Relaxed surfaces of TiNb2AlB8 (P6/mmm)

Miller indices refer to the conventional cell with roughly a = 3.1 Å, c = 13.3 Å. A slab's termination, or an adsorbate's site, needn't be the most stable one. Unless it was free, the lattice is the bulk crystal's, which may come from another functional.

A (0001) slab (2 Al, 16 B, 4 Nb and 2 Ti atoms), relaxed in RPBE:
24
Lattice="3.0567 0 0 0 5.2943 0 0 0 28.268" pbc="T T F"
Al 0 0 7.495
B 1.528 0.889 9.141
B 0 1.76 9.069
B 0 3.535 9.069
B 1.528 4.406 9.141
Nb 1.528 2.647 10.808
Nb 0 0 10.851
B 1.528 0.885 12.526
B 0 1.768 12.524
B 0 3.526 12.524
B 1.528 4.409 12.526
Ti 0 0 14.133
Ti 1.528 2.647 14.135
B 1.528 0.879 15.744
B 0 1.762 15.742
B 0 3.532 15.742
B 1.528 4.415 15.744
Nb 1.528 2.647 17.417
Nb 0 0 17.46
B 0 1.758 19.127
B 0 3.536 19.127
B 1.528 0.888 19.199
B 1.528 4.407 19.199
Al 1.528 2.647 20.773

A (0001) slab with O added as an adsorbate (4 Al, 32 B, 8 Nb, 1 O and 4 Ti atoms), relaxed in RPBE with the first 38 atoms held:
49
Lattice="3.0567 5.2943 0 -3.0567 5.2943 0 0 0 28.268" pbc="T T F"
Al 0 0 6.245
Al 0 5.294 6.245
B 0 1.76 7.819
B 0 3.535 7.819
B 0 7.054 7.819
B 0 8.829 7.819
B -1.528 4.406 7.891
B 1.528 4.406 7.891
B -1.528 6.183 7.891
B 1.528 6.183 7.891
Nb 0 0 9.601
Nb -1.528 2.647 9.558
Nb 1.528 2.647 9.558
Nb 0 5.294 9.601
B 0 1.768 11.274
B 0 3.526 11.274
B -1.528 4.409 11.276
B 1.528 4.409 11.276
B -1.528 6.179 11.276
B 1.528 6.179 11.276
B 0 7.063 11.274
B 0 8.82 11.274
Ti 0 0 12.883
Ti -1.528 2.647 12.885
Ti 1.528 2.647 12.885
Ti 0 5.294 12.883
B 0 1.762 14.492
B 0 3.532 14.492
B -1.528 4.415 14.493
B 1.528 4.415 14.493
B -1.528 6.173 14.493
B 1.528 6.173 14.493
B 0 7.057 14.492
B 0 8.826 14.492
Nb 0 0 16.21
Nb -1.528 2.647 16.167
Nb 1.528 2.647 16.167
Nb 0 5.294 16.21
B 0 1.751 17.807
B 0 3.543 17.807
B -1.531 4.403 17.952
B 1.531 4.403 17.953
B -1.526 6.186 17.953
B 1.526 6.186 17.953
B 0 7.055 17.988
B 0 8.829 17.988
Al -1.316 2.647 19.417
Al 1.313 2.647 19.42
O -0.003 2.649 20.602
